Relaxed structures from a DFT study of the reaction Si-H + HF → Si-F + H2 of one molecule with one Si-H bond in hydrogenated amorphous silicon carbonitride (SiCN:H) with 39% H (modelled as Si36N22C28H54)

They can include metastable forms, forms that only their symmetry keeps from distorting, and reference structures, such as a clean host or a free molecule. Many lattices were held, and may come from another functional. Learned potentials proposed many of the starting structures, and made any amorphous part.

A cell of the film with the gas or its products, at a minimum along the reaction's path (28 C, 1 F, 55 H, 22 N and 36 Si atoms), relaxed in r2SCAN+rVV10:
142
Lattice="11.2505 -0.0813 -0.3651 -0.0861 11.3931 0.3412 -0.3669 0.3356 11.7494" pbc="T T T"
Si 7.012 0.412 -0.008
H 9.201 2.841 0.101
C 9.474 3.905 0.119
Si 10.931 8.073 0.205
H 3.527 0.841 0.304
H 6 1.437 0.373
H 0.125 5.918 0.376
Si 3.966 6.353 0.422
Si 2.49 8.715 0.433
Si 5.392 9.024 0.453
H 9.217 9.625 0.524
N 9.432 8.667 0.77
N 0.957 9.306 0.945
Si 8.119 7.533 1.01
N 2.581 7.138 1.114
H 9.571 4.21 1.162
N -0.051 6.513 1.185
N 3.884 9.456 1.246
H 6 5.224 1.336
C 6.577 8.371 1.724
C 5.139 5.734 1.786
H 8.818 11.174 1.781
C 7.74 11.322 1.917
H 9.636 6.25 2.114
H 7.737 0.79 2.25
Si 1.315 6.732 2.222
H 6.988 3.017 2.306
H 4.576 4.97 2.34
N 8.701 6.589 2.359
Si 0.894 9.588 2.637
H 7.242 3.562 2.748
Si 7.073 9.821 2.842
Si 5.707 7.125 2.931
H 9.295 9.372 2.875
H -0.098 10.656 2.868
Si 3.912 9.349 3.021
H 10.975 4.636 3.078
N 0.51 7.998 3.195
H 1.983 1.154 3.347
N 2.104 5.717 3.343
H 4.148 3.007 3.465
N 2.372 9.965 3.47
H 5.257 11.391 3.465
H 9.656 1.072 3.624
C 5.408 10.315 3.646
H 9.372 4.215 3.656
H 1.743 4.849 3.734
N 4.182 7.703 3.671
C 8.607 9.245 3.729
C 10.435 4.225 3.932
Si 8.556 7.378 3.932
H 10.745 3.185 4.06
N 6.876 7.01 4.228
C 1.834 0.943 4.411
H 5.272 2.073 4.48
C 4.412 2.757 4.501
Si 3.035 6.647 4.511
C 9.316 0.668 4.584
H 8.256 0.928 4.705
H 0.83 1.305 4.662
H 6.034 4.927 4.654
H 5.442 10.183 4.737
Si 0.293 8.024 4.908
Si 9.498 10.208 5.025
Si 1.774 10.537 5.01
H 6.515 6.914 5.171
C 9.998 7.008 5.195
H 9.865 1.185 5.382
Si 2.959 2.017 5.378
Si 4.947 4.305 5.42
C 0.063 9.858 5.406
Si 10.502 5.229 5.504
N 1.884 7.532 5.476
N 1.882 3.324 5.626
N 3.621 5.448 5.642
H 0.962 2.978 5.891
H 8.268 4.543 6.198
Si 2.292 4.679 6.567
H 7.887 9.298 6.645
C 9.264 4.5 6.657
C 8.966 9.521 6.692
C 2.412 10.045 6.693
H 9.504 3.443 6.849
N 0.733 5.325 6.797
H 5.005 10.769 6.805
N 3.516 1.408 6.944
H 6.383 2.994 6.865
Si 9.875 7.876 6.923
C 5.56 3.696 7.093
F 6.662 6.185 7.075
Si 2.099 8.147 7.071
Si 0.605 10.048 7.225
H 0.66 6.034 7.533
Si 3.705 11.054 7.486
H 8.892 0.613 7.648
H 4.239 7.509 7.724
Si 4.188 2.73 7.932
C 0.409 8.284 7.886
H 6.365 8.397 8.039
C 2.998 4.194 8.223
Si 6.293 5.02 8.182
N 9.027 7.065 8.241
Si 9.284 10.603 8.176
Si 9.232 5.324 8.321
C 3.296 7.48 8.289
H 6.381 11.206 8.523
H 2.112 3.848 8.783
C -0.093 10.732 8.822
H 0.315 0.296 8.904
H 10.505 5.004 9.041
N 6.021 8.619 8.974
H 6.018 1.808 9.101
N 3.792 10.505 9.131
H 7.955 3.487 9.157
C 7.787 4.575 9.186
Si 3.558 5.747 9.157
N 5.298 5.856 9.297
C 4.963 1.904 9.388
Si 3.484 8.804 9.64
Si 0.431 9.02 9.604
C 8.406 9.828 9.625
Si 6.593 10.173 9.566
Si 8.846 7.976 9.752
Si 4.306 0.272 10.023
Si 5.906 7.297 10.108
H 4.94 2.601 10.237
N 10.512 8.191 10.267
H 2.457 1.749 10.531
N 1.952 8.999 10.452
H 8.919 10.312 10.463
H 7.628 1.409 10.83
C 2.948 5.459 10.912
Si 7.723 5.126 10.975
H 1.85 5.454 10.962
C 7.616 7.037 10.973
C 2.85 0.863 11.051
H 3.274 4.427 11.111
C 4.494 7.994 11.078
C 5.702 10.763 11.152
H 10.08 4.33 11.377
H 1.937 11.554 11.5
H 6.48 4.609 11.607

A cell of the film after the reaction, with the volatile product taken out (28 C, 1 F, 53 H, 22 N and 36 Si atoms), relaxed in r2SCAN+rVV10:
140
Lattice="11.2505 -0.0813 -0.3651 -0.0861 11.3931 0.3412 -0.3669 0.3356 11.7494" pbc="T T T"
Si 7.002 0.416 -0.012
H 9.2 2.841 0.098
C 9.476 3.905 0.114
Si 10.929 8.073 0.199
H 3.522 0.849 0.292
H 5.984 1.436 0.361
H 0.125 5.92 0.369
Si 3.966 6.352 0.418
Si 2.488 8.714 0.428
Si 5.39 9.025 0.448
H 9.218 9.631 0.523
N 9.43 8.67 0.764
N 0.955 9.306 0.94
Si 8.117 7.537 1.006
N 2.581 7.137 1.111
H 9.575 4.212 1.155
N -0.053 6.514 1.179
N 3.88 9.456 1.241
H 5.996 5.21 1.346
C 6.575 8.374 1.72
C 5.136 5.731 1.787
H 8.806 11.192 1.785
C 7.726 11.333 1.918
H 9.632 6.251 2.112
H 7.713 0.805 2.246
Si 1.312 6.731 2.217
H 4.561 4.979 2.345
N 8.699 6.595 2.355
Si 0.89 9.588 2.632
Si 7.067 9.826 2.84
Si 5.705 7.128 2.928
H 9.292 9.379 2.869
H -0.101 10.655 2.862
Si 3.908 9.348 3.016
H 10.986 4.606 3.079
N 0.508 7.997 3.19
H 1.975 1.154 3.34
N 2.101 5.716 3.338
H 4.141 3.009 3.458
N 2.369 9.965 3.464
H 5.249 11.39 3.464
H 9.65 1.075 3.627
H 9.361 4.239 3.638
C 5.402 10.315 3.644
H 1.742 4.848 3.729
N 4.179 7.703 3.666
C 8.604 9.25 3.724
C 10.42 4.221 3.929
Si 8.554 7.383 3.927
H 10.698 3.175 4.072
N 6.873 7.018 4.226
C 1.829 0.943 4.405
H 5.269 2.073 4.467
C 4.41 2.757 4.492
Si 3.033 6.647 4.505
C 9.318 0.668 4.587
H 6.035 4.924 4.645
H 8.258 0.926 4.718
H 0.826 1.304 4.659
H 5.435 10.181 4.735
Si 0.291 8.024 4.903
Si 9.497 10.208 5.022
Si 1.771 10.536 5.005
H 6.515 6.912 5.169
C 9.995 7.01 5.19
H 9.872 1.182 5.383
Si 2.957 2.017 5.369
Si 4.947 4.305 5.412
C 0.061 9.857 5.4
Si 10.496 5.229 5.498
N 1.881 7.53 5.471
N 1.881 3.326 5.613
N 3.62 5.448 5.635
H 0.959 2.983 5.871
H 8.261 4.55 6.194
Si 2.289 4.679 6.559
H 7.885 9.299 6.64
C 9.258 4.503 6.652
C 8.964 9.521 6.688
C 2.409 10.045 6.687
H 9.493 3.443 6.842
N 0.729 5.323 6.789
H 5.003 10.77 6.798
N 3.514 1.408 6.936
H 6.38 2.992 6.863
Si 9.872 7.876 6.918
C 5.558 3.696 7.087
F 6.661 6.188 7.074
Si 2.096 8.146 7.065
Si 0.603 10.047 7.22
H 0.655 6.027 7.528
Si 3.703 11.054 7.479
H 8.891 0.613 7.644
H 4.237 7.508 7.719
Si 4.184 2.731 7.924
C 0.407 8.283 7.881
H 6.364 8.395 8.035
C 2.994 4.194 8.215
Si 6.291 5.021 8.178
N 9.025 7.066 8.236
Si 9.283 10.603 8.171
Si 9.229 5.324 8.316
C 3.293 7.479 8.284
H 6.378 11.205 8.516
H 2.108 3.847 8.774
C -0.095 10.732 8.816
H 0.314 0.296 8.899
H 10.502 5.005 9.035
N 6.02 8.618 8.97
H 6.015 1.809 9.094
N 3.789 10.504 9.125
H 7.953 3.486 9.153
C 7.785 4.574 9.182
Si 3.555 5.746 9.152
N 5.295 5.855 9.293
C 4.96 1.904 9.38
Si 3.482 8.803 9.635
Si 0.428 9.019 9.599
C 8.403 9.829 9.62
Si 6.59 10.173 9.56
Si 8.842 7.977 9.747
Si 4.303 0.272 10.016
Si 5.904 7.296 10.104
H 4.936 2.601 10.229
N 10.509 8.191 10.261
N 1.95 8.997 10.447
H 2.448 1.744 10.516
H 8.915 10.313 10.459
H 7.62 1.415 10.829
C 2.947 5.457 10.908
C 2.845 0.863 11.042
Si 7.724 5.126 10.972
H 1.85 5.451 10.96
C 7.614 7.037 10.97
H 3.275 4.425 11.106
C 4.492 7.993 11.074
C 5.699 10.764 11.146
H 10.081 4.327 11.37
H 1.934 11.552 11.496
H 6.484 4.607 11.61

A cell of the film with the gas or its products, at a minimum along the reaction's path (28 C, 1 F, 55 H, 22 N and 36 Si atoms), relaxed in r2SCAN+rVV10:
142
Lattice="11.2505 -0.0813 -0.3651 -0.0861 11.3931 0.3412 -0.3669 0.3356 11.7494" pbc="T T T"
Si 7.034 0.361 -0.081
H 9.212 2.787 0.047
C 9.49 3.849 0.062
Si 10.955 8.012 0.127
H 3.557 0.789 0.234
H 6.022 1.387 0.288
H 0.148 5.857 0.296
Si 3.997 6.292 0.349
Si 2.514 8.653 0.359
Si 5.416 8.968 0.38
H 9.252 9.58 0.47
N 9.457 8.612 0.69
Si 8.141 7.483 0.935
N 0.981 9.244 0.87
N 2.608 7.075 1.038
H 9.587 4.158 1.103
N -0.026 6.453 1.105
N 3.906 9.396 1.172
H 6.026 5.152 1.28
C 5.168 5.675 1.72
C 6.602 8.32 1.653
H 8.838 11.137 1.716
C 7.758 11.278 1.848
H 9.649 6.186 2.043
Si 1.34 6.667 2.144
H 7.746 0.751 2.176
H 4.592 4.923 2.279
N 8.719 6.54 2.286
Si 0.92 9.523 2.563
H 9.317 9.317 2.788
Si 7.095 9.774 2.771
H -0.071 10.592 2.792
Si 5.734 7.07 2.859
Si 3.939 9.289 2.947
H 10.992 4.58 3.004
N 0.534 7.932 3.119
H 2.058 1.075 3.258
N 2.129 5.656 3.267
H 4.183 2.96 3.382
N 2.398 9.894 3.395
H 5.278 11.336 3.391
H 9.989 0.922 3.466
H 9.385 4.16 3.58
N 4.211 7.644 3.599
C 8.635 9.194 3.649
C 5.43 10.261 3.574
H 1.778 4.782 3.655
C 10.448 4.17 3.856
Si 8.585 7.329 3.857
H 10.758 3.131 3.986
N 6.905 6.963 4.163
C 1.894 0.879 4.322
C 9.495 0.624 4.397
H 8.468 0.993 4.372
H 5.324 2.034 4.396
C 4.458 2.709 4.415
Si 3.062 6.585 4.436
H 0.894 1.258 4.557
H 6.071 4.889 4.596
H 5.468 10.139 4.667
Si 0.324 7.96 4.831
Si 9.547 10.159 4.926
Si 1.809 10.474 4.936
H 6.526 6.909 5.103
C 10.023 6.954 5.12
H 10.008 1.137 5.223
Si 3.015 1.955 5.294
Si 4.982 4.251 5.347
C 0.1 9.788 5.326
Si 10.523 5.17 5.429
N 1.911 7.468 5.402
N 1.925 3.257 5.542
N 3.65 5.393 5.567
H 1.007 2.906 5.805
F 6.98 1.013 6.031
H 8.279 4.509 6.121
Si 2.323 4.613 6.489
H 7.909 9.26 6.542
H 7.68 0.758 6.618
C 9.276 4.456 6.582
C 8.989 9.481 6.599
C 2.434 9.984 6.625
N 0.758 5.252 6.716
H 5.024 10.652 6.74
H 6.401 2.958 6.771
H 9.501 3.395 6.772
Si 9.896 7.822 6.841
N 3.564 1.342 6.861
C 5.585 3.655 7.016
Si 2.122 8.083 6.997
H 6.778 6.038 7.088
Si 0.633 9.986 7.144
Si 3.739 10.987 7.412
H 0.681 5.938 7.472
H 8.908 0.548 7.564
H 4.26 7.454 7.649
Si 4.23 2.674 7.849
C 0.428 8.224 7.811
H 6.384 8.359 7.963
C 3.026 4.131 8.147
Si 6.349 4.993 8.077
Si 9.315 10.52 8.1
Si 9.247 5.274 8.249
N 9.023 7.021 8.152
C 3.318 7.421 8.217
H 6.391 11.148 8.463
H 2.141 3.786 8.709
C -0.075 10.678 8.738
N 6.045 8.566 8.903
H 6.049 1.743 9.014
H 10.539 4.991 8.951
H 7.992 3.421 9.103
C 7.821 4.508 9.126
Si 3.596 5.682 9.081
N 3.812 10.447 9.064
N 5.332 5.807 9.217
H 0.25 11.633 9.165
C 4.997 1.844 9.308
Si 0.452 8.955 9.528
C 8.427 9.779 9.549
Si 6.61 10.117 9.502
Si 3.506 8.746 9.567
Si 8.861 7.92 9.676
Si 5.928 7.238 10.031
H 4.983 2.547 10.152
N 10.529 8.131 10.187
Si 4.245 11.612 10.29
N 1.971 8.939 10.377
H 8.944 10.256 10.388
H 2.486 1.7 10.462
H 7.655 1.349 10.755
C 2.986 5.395 10.838
Si 7.745 5.069 10.906
H 1.888 5.382 10.888
C 7.639 6.984 10.9
C 2.879 0.813 10.981
H 3.319 4.364 11.039
C 4.518 7.937 11.005
C 5.726 10.708 11.084
H 10.098 4.267 11.322
H 1.965 11.504 11.43
H 6.501 4.561 11.544

A cell of the film with the gas or its products, at a minimum along the reaction's path (28 C, 1 F, 55 H, 22 N and 36 Si atoms), relaxed in r2SCAN+rVV10:
142
Lattice="11.2505 -0.0813 -0.3651 -0.0861 11.3931 0.3412 -0.3669 0.3356 11.7494" pbc="T T T"
Si 7.028 0.37 -0.072
H 9.212 2.791 0.048
C 9.491 3.854 0.062
Si 10.958 8.014 0.125
H 3.553 0.784 0.24
H 6.005 1.388 0.293
H 0.151 5.859 0.295
Si 4.004 6.293 0.347
Si 2.517 8.652 0.357
Si 5.421 8.97 0.379
H 9.254 9.579 0.452
N 9.463 8.617 0.691
Si 8.146 7.487 0.934
N 0.986 9.244 0.868
N 2.613 7.074 1.038
H 9.587 4.163 1.103
N -0.022 6.455 1.104
N 3.909 9.396 1.169
H 6.034 5.155 1.277
C 5.175 5.676 1.717
C 6.606 8.323 1.652
H 8.827 11.147 1.726
C 7.747 11.287 1.859
H 9.653 6.19 2.046
Si 1.343 6.669 2.143
H 7.733 0.754 2.194
H 4.6 4.924 2.275
N 8.723 6.547 2.286
Si 0.92 9.524 2.56
H 9.319 9.329 2.791
Si 7.097 9.775 2.775
H -0.069 10.594 2.789
Si 5.739 7.072 2.857
Si 3.938 9.286 2.943
H 10.995 4.582 3.003
N 0.538 7.933 3.118
H 2.052 1.078 3.255
N 2.131 5.655 3.267
H 4.127 3.008 3.378
N 2.399 9.897 3.391
H 9.946 0.961 3.484
H 5.286 11.323 3.474
H 9.387 4.168 3.581
N 4.211 7.64 3.595
C 5.431 10.238 3.59
H 1.768 4.788 3.658
C 8.639 9.203 3.652
C 10.451 4.175 3.857
Si 8.59 7.338 3.858
H 10.756 3.136 3.988
N 6.908 6.97 4.162
C 1.89 0.882 4.32
H 5.304 2.061 4.33
C 9.496 0.639 4.43
C 4.437 2.73 4.394
Si 3.063 6.586 4.435
H 8.467 1 4.472
H 0.889 1.258 4.555
H 6.07 4.894 4.591
H 5.472 10.039 4.67
Si 0.324 7.965 4.83
Si 9.544 10.174 4.935
Si 1.807 10.476 4.929
H 6.53 6.909 5.103
C 10.025 6.959 5.12
H 10.043 1.127 5.248
Si 3.009 1.964 5.283
Si 4.982 4.254 5.341
C 0.102 9.793 5.325
Si 10.525 5.176 5.43
N 1.913 7.471 5.4
N 1.919 3.258 5.553
N 3.651 5.395 5.571
F 6.709 0.748 5.706
H 1.001 2.908 5.817
H 6.011 0.18 6.044
H 8.282 4.529 6.118
Si 2.323 4.618 6.492
C 9.278 4.464 6.58
H 7.919 9.284 6.551
C 9.001 9.493 6.605
C 2.439 9.982 6.616
N 0.76 5.259 6.719
N 3.579 1.346 6.85
H 6.415 2.942 6.763
H 9.488 3.399 6.766
Si 9.894 7.833 6.841
H 4.997 10.633 6.764
C 5.598 3.645 7.005
Si 2.12 8.079 6.997
H 6.782 6.033 7.075
Si 0.63 9.984 7.145
Si 3.684 11.003 7.439
H 0.682 5.947 7.472
H 8.944 0.581 7.581
H 4.265 7.458 7.646
Si 4.24 2.683 7.848
C 0.431 8.223 7.81
H 6.413 8.366 7.971
C 3.035 4.134 8.145
Si 6.361 4.991 8.07
Si 9.318 10.567 8.095
Si 9.252 5.281 8.247
N 9.023 7.027 8.15
C 3.323 7.423 8.215
H 6.403 11.165 8.47
H 2.155 3.785 8.712
C -0.057 10.676 8.743
H 10.544 4.999 8.95
N 6.048 8.578 8.901
H 6.053 1.747 9.019
H 8.005 3.424 9.098
C 7.828 4.51 9.124
Si 3.606 5.685 9.078
N 3.807 10.455 9.068
N 5.342 5.812 9.207
H 0.271 11.632 9.164
C 4.999 1.849 9.308
Si 0.456 8.963 9.526
C 8.438 9.785 9.545
Si 6.627 10.127 9.503
Si 3.51 8.742 9.569
Si 8.867 7.93 9.672
Si 5.937 7.244 10.027
H 4.981 2.554 10.15
N 10.535 8.133 10.185
Si 4.251 11.618 10.299
N 1.977 8.936 10.377
H 8.954 10.266 10.383
H 2.489 1.703 10.469
H 7.647 1.366 10.769
C 2.997 5.396 10.835
Si 7.749 5.074 10.902
H 1.899 5.382 10.883
C 7.644 6.99 10.897
C 2.88 0.814 10.984
H 3.331 4.366 11.037
C 4.526 7.939 11.002
C 5.729 10.713 11.084
H 10.099 4.27 11.323
H 1.967 11.503 11.425
H 6.503 4.566 11.538

A cell of the film with the gas or its products, at a minimum along the reaction's path (28 C, 1 F, 55 H, 22 N and 36 Si atoms), relaxed in r2SCAN+rVV10:
142
Lattice="11.2505 -0.0813 -0.3651 -0.0861 11.3931 0.3412 -0.3669 0.3356 11.7494" pbc="T T T"
Si 6.972 0.369 -0.143
H 9.167 2.792 -0.005
C 9.452 3.853 -0.001
Si 10.917 8.015 0.057
H 3.496 0.778 0.155
H 5.932 1.361 0.248
H 0.109 5.859 0.229
Si 3.961 6.293 0.276
Si 2.48 8.652 0.287
Si 5.381 8.97 0.306
H 9.218 9.584 0.392
N 9.422 8.619 0.623
N 0.947 9.244 0.799
Si 8.106 7.488 0.865
H 9.552 4.171 1.037
N -0.063 6.457 1.038
N 2.572 7.075 0.969
N 3.87 9.398 1.099
H 5.989 5.153 1.209
C 5.131 5.677 1.648
C 6.565 8.323 1.581
H 8.791 11.144 1.635
C 7.712 11.283 1.778
H 9.614 6.193 1.978
H 7.703 0.753 2.11
Si 1.303 6.671 2.076
H 4.554 4.926 2.207
N 8.683 6.547 2.218
Si 0.882 9.527 2.491
H 9.28 9.329 2.732
Si 7.057 9.776 2.7
H -0.109 10.595 2.718
Si 5.697 7.073 2.785
H 10.961 4.572 2.937
Si 3.899 9.292 2.874
N 0.497 7.937 3.049
H 1.993 1.091 3.194
N 2.093 5.658 3.198
H 4.134 2.958 3.31
N 2.359 9.904 3.323
H 5.236 11.336 3.322
H 9.658 1.011 3.454
H 9.347 4.175 3.51
N 4.173 7.647 3.527
C 5.39 10.262 3.503
H 1.736 4.788 3.589
C 8.592 9.2 3.588
C 10.41 4.173 3.79
Si 8.546 7.334 3.79
H 10.706 3.13 3.924
N 6.865 6.962 4.092
C 1.834 0.886 4.258
H 5.269 2.023 4.314
C 4.409 2.706 4.343
C 9.328 0.624 4.424
Si 3.026 6.589 4.365
H 0.831 1.255 4.5
H 6.036 4.879 4.518
H 8.274 0.895 4.562
H 5.422 10.129 4.595
Si 0.284 7.968 4.762
Si 9.492 10.165 4.878
Si 1.765 10.48 4.863
H 6.482 6.918 5.031
C 9.986 6.959 5.051
H 9.891 1.14 5.211
Si 2.96 1.961 5.225
Si 4.946 4.247 5.273
N 1.874 7.473 5.329
C 0.053 9.801 5.26
Si 10.487 5.175 5.362
N 1.881 3.269 5.47
N 3.618 5.394 5.496
H 0.96 2.923 5.731
H 8.244 4.528 6.053
Si 2.286 4.621 6.419
C 9.241 4.46 6.514
H 7.875 9.258 6.504
C 2.4 9.987 6.547
N 0.723 5.262 6.647
C 8.954 9.484 6.55
H 6.382 2.937 6.709
H 9.45 3.395 6.702
H 4.994 10.699 6.659
N 3.515 1.35 6.791
Si 9.861 7.824 6.778
C 5.558 3.636 6.94
Si 2.087 8.085 6.925
H 6.742 6.025 7.009
Si 0.597 9.988 7.077
Si 3.695 10.997 7.338
H 0.647 5.952 7.4
F 8.889 0.67 7.516
H 4.228 7.456 7.575
C 0.397 8.222 7.74
Si 4.189 2.676 7.781
H 6.348 8.361 7.89
Si 6.321 4.985 8.006
Si 9.287 10.524 8.04
C 2.994 4.136 8.072
N 8.989 7.02 8.086
C 3.286 7.422 8.143
Si 9.215 5.273 8.182
H 6.348 11.151 8.374
H 2.111 3.789 8.636
C -0.109 10.669 8.674
N 6.008 8.569 8.829
H 10.506 4.99 8.885
H 6.008 1.748 8.951
H 7.966 3.418 9.033
Si 3.564 5.686 9.007
N 3.774 10.448 8.985
C 7.789 4.505 9.059
N 5.3 5.807 9.14
H 0.2 11.628 9.103
C 4.954 1.847 9.24
Si 6.575 10.127 9.418
Si 3.473 8.746 9.493
Si 0.419 8.955 9.459
C 8.391 9.784 9.474
Si 8.825 7.925 9.606
Si 5.895 7.241 9.957
H 4.934 2.547 10.085
N 10.493 8.133 10.118
Si 4.204 11.611 10.216
N 1.939 8.936 10.306
H 8.897 10.262 10.318
H 2.433 1.688 10.379
H 7.571 1.399 10.705
Si 7.71 5.072 10.836
H 1.853 5.389 10.809
C 2.951 5.398 10.763
C 7.604 6.988 10.829
C 2.829 0.803 10.899
H 10.168 0.908 10.879
C 4.484 7.938 10.932
H 3.279 4.366 10.964
C 5.688 10.71 11.007
H 10.673 0.388 11.06
H 10.059 4.26 11.256
H 1.92 11.488 11.337
H 6.464 4.567 11.473

A cell of the film after the reaction, with the volatile product taken out (28 C, 1 F, 53 H, 22 N and 36 Si atoms), relaxed in r2SCAN+rVV10:
140
Lattice="11.2505 -0.0813 -0.3651 -0.0861 11.3931 0.3412 -0.3669 0.3356 11.7494" pbc="T T T"
Si 6.988 0.366 -0.15
H 9.17 2.79 -0.009
C 9.451 3.852 -0.002
Si 10.918 8.014 0.059
H 3.506 0.782 0.157
H 5.965 1.379 0.229
H 0.109 5.858 0.232
Si 3.961 6.294 0.276
Si 2.478 8.654 0.288
Si 5.38 8.971 0.307
H 9.215 9.581 0.398
N 9.422 8.615 0.624
N 0.945 9.245 0.799
Si 8.105 7.486 0.867
H 9.549 4.168 1.038
N -0.064 6.456 1.04
N 2.571 7.076 0.968
N 3.87 9.398 1.1
H 5.988 5.154 1.212
C 5.13 5.678 1.649
C 6.564 8.323 1.582
H 8.795 11.141 1.644
C 7.715 11.281 1.779
H 9.611 6.19 1.981
H 7.704 0.752 2.108
Si 1.304 6.672 2.077
H 4.552 4.928 2.208
N 8.681 6.545 2.22
Si 0.881 9.529 2.491
H 9.28 9.326 2.735
Si 7.057 9.775 2.701
H -0.111 10.596 2.72
Si 5.696 7.074 2.787
H 10.969 4.561 2.941
Si 3.898 9.294 2.874
N 0.498 7.939 3.05
H 1.969 1.096 3.199
N 2.093 5.66 3.199
H 4.133 2.958 3.309
N 2.358 9.907 3.324
H 5.236 11.338 3.318
H 9.659 1.015 3.463
H 9.349 4.179 3.509
N 4.172 7.649 3.527
C 5.39 10.264 3.503
H 1.738 4.789 3.59
C 8.591 9.198 3.59
C 10.41 4.17 3.793
Si 8.545 7.333 3.792
H 10.696 3.125 3.934
N 6.863 6.962 4.094
C 1.827 0.887 4.264
H 5.268 2.023 4.313
C 4.408 2.705 4.342
C 9.322 0.622 4.428
Si 3.026 6.591 4.366
H 0.826 1.252 4.522
H 6.036 4.877 4.517
H 8.265 0.887 4.557
H 5.421 10.134 4.594
Si 0.283 7.968 4.763
Si 9.491 10.163 4.879
Si 1.763 10.481 4.865
H 6.479 6.921 5.033
C 9.986 6.958 5.052
H 9.874 1.138 5.223
Si 2.959 1.961 5.226
Si 4.946 4.247 5.272
N 1.873 7.474 5.331
C 0.052 9.801 5.262
Si 10.487 5.175 5.364
N 1.882 3.272 5.468
N 3.62 5.396 5.497
H 0.96 2.928 5.727
H 8.244 4.532 6.053
Si 2.287 4.622 6.42
C 9.24 4.461 6.515
H 7.874 9.255 6.504
C 2.399 9.987 6.549
N 0.724 5.262 6.65
C 8.953 9.482 6.551
H 6.382 2.938 6.709
H 9.447 3.396 6.702
H 4.993 10.7 6.66
N 3.514 1.351 6.791
Si 9.861 7.824 6.779
C 5.558 3.637 6.939
Si 2.087 8.086 6.926
H 6.743 6.025 7.009
Si 0.597 9.989 7.08
Si 3.695 10.997 7.339
H 0.646 5.948 7.405
F 8.888 0.669 7.513
H 4.228 7.457 7.575
C 0.396 8.223 7.742
Si 4.19 2.676 7.78
H 6.351 8.36 7.891
Si 6.321 4.985 8.006
Si 9.286 10.524 8.039
C 2.995 4.136 8.073
N 8.989 7.02 8.087
C 3.286 7.423 8.143
Si 9.214 5.273 8.183
H 6.351 11.15 8.375
H 2.112 3.789 8.636
C -0.111 10.668 8.676
N 6.011 8.569 8.83
H 10.505 4.99 8.886
H 6.011 1.75 8.954
H 7.966 3.418 9.033
Si 3.565 5.686 9.007
N 3.776 10.449 8.986
C 7.788 4.504 9.059
N 5.301 5.808 9.139
H 0.198 11.628 9.106
C 4.956 1.847 9.24
Si 6.576 10.127 9.419
Si 3.473 8.747 9.494
Si 0.419 8.954 9.46
C 8.393 9.785 9.477
Si 8.825 7.924 9.608
Si 5.895 7.24 9.958
H 4.933 2.548 10.085
N 10.494 8.131 10.12
Si 4.207 11.612 10.217
N 1.939 8.938 10.307
H 8.903 10.26 10.322
H 2.441 1.693 10.383
H 7.603 1.37 10.695
Si 7.709 5.07 10.836
H 1.856 5.38 10.813
C 2.954 5.397 10.765
C 7.604 6.987 10.831
C 2.834 0.807 10.902
C 4.484 7.938 10.932
H 3.29 4.368 10.965
C 5.689 10.711 11.008
H 10.059 4.263 11.257
H 1.922 11.496 11.346
H 6.463 4.566 11.474
